Relaxed point defects in Zr2As2O9 (C2/m)

Each is one defect in a periodic cell, named by the atoms that it adds and removes. Nearby atoms may have rearranged, and its site needn't be the most stable one. Unless it was free, the lattice is the bulk crystal's, which may come from another functional.

One O vacancy (As12O53Zr12), relaxed in r2SCAN:
77
Lattice="-7.0118 0 7.7145 -14.0412 0 0.0001 21.0618 -10.2968 -0.0002" pbc="T T T"
O 10.79 -10.276 0.193
O 3.752 -6.857 0.192
O -3.232 -3.403 0.203
As 9.106 -10.258 0.333
As 2.068 -6.833 0.296
As -4.913 -3.401 0.331
O 13.352 -10.287 0.948
O -0.669 -3.451 0.948
O 6.316 -6.836 0.952
Zr 15.645 -10.257 1.056
O 8.594 -8.897 1.147
O 15.592 -8.203 1.116
Zr 8.547 -6.82 1.108
O 1.579 -5.461 1.122
Zr 1.647 -3.404 1.062
O -5.408 -2.011 1.133
O 1.561 -1.337 1.132
O 12.614 -6.845 1.208
O 8.592 -4.751 1.155
O 5.634 -3.332 1.157
O 5.573 -10.106 1.257
O 17.074 -10.223 2.639
As 5.776 -7.061 2.633
O 10.015 -6.836 2.64
As -1.11 -3.501 2.579
O 3.021 -3.425 2.633
As -8.156 -0.019 2.598
O 5.202 -5.491 3.04
O 14.55 -10.259 3.099
O 12.11 -8.955 3.102
Zr -2.086 -6.898 3.148
O 7.503 -6.885 3.105
O -1.938 -4.807 3.126
Zr -9.044 -3.507 3.093
O 0.495 -3.419 3.126
O -1.944 -2.128 3.064
O -8.916 -1.378 3.121
Zr -16.109 -0.164 3.138
O 6.536 -10.14 4.512
Zr 9.06 -6.813 4.54
Zr 16.098 -10.233 4.575
O 9.02 -8.906 4.613
O 1.953 -8.167 4.597
O -0.478 -6.839 4.581
O 1.943 -5.46 4.594
O -5.063 -4.733 4.582
O -7.492 -3.381 4.588
Zr 2.099 -3.391 4.575
O -5.076 -2.012 4.594
O -12.171 -1.327 4.555
O 4.035 -10.236 5.029
As 8.165 -10.234 5.073
O -3.009 -6.836 5.06
As 1.145 -6.813 5.109
O -9.996 -3.387 5.05
As -5.86 -3.382 5.097
O 1.426 -10.247 6.499
O -1.55 -8.889 6.536
O -5.64 -6.822 6.482
O -1.568 -4.749 6.538
O -12.601 -3.385 6.503
O -15.619 -2.001 6.494
Zr 5.411 -10.231 6.64
O 5.408 -8.183 6.561
O -8.607 -5.452 6.579
Zr -8.61 -3.4 6.616
O 7.696 -10.262 6.713
Zr -1.596 -6.811 6.659
O 0.694 -6.812 6.747
O -6.305 -3.387 6.74
O -8.551 -1.328 6.683
As -2.065 -3.366 7.341
As 11.963 -10.216 7.395
As 4.893 -6.815 7.397
O 10.281 -10.24 7.504
O 3.218 -6.813 7.512
O -3.749 -3.373 7.486
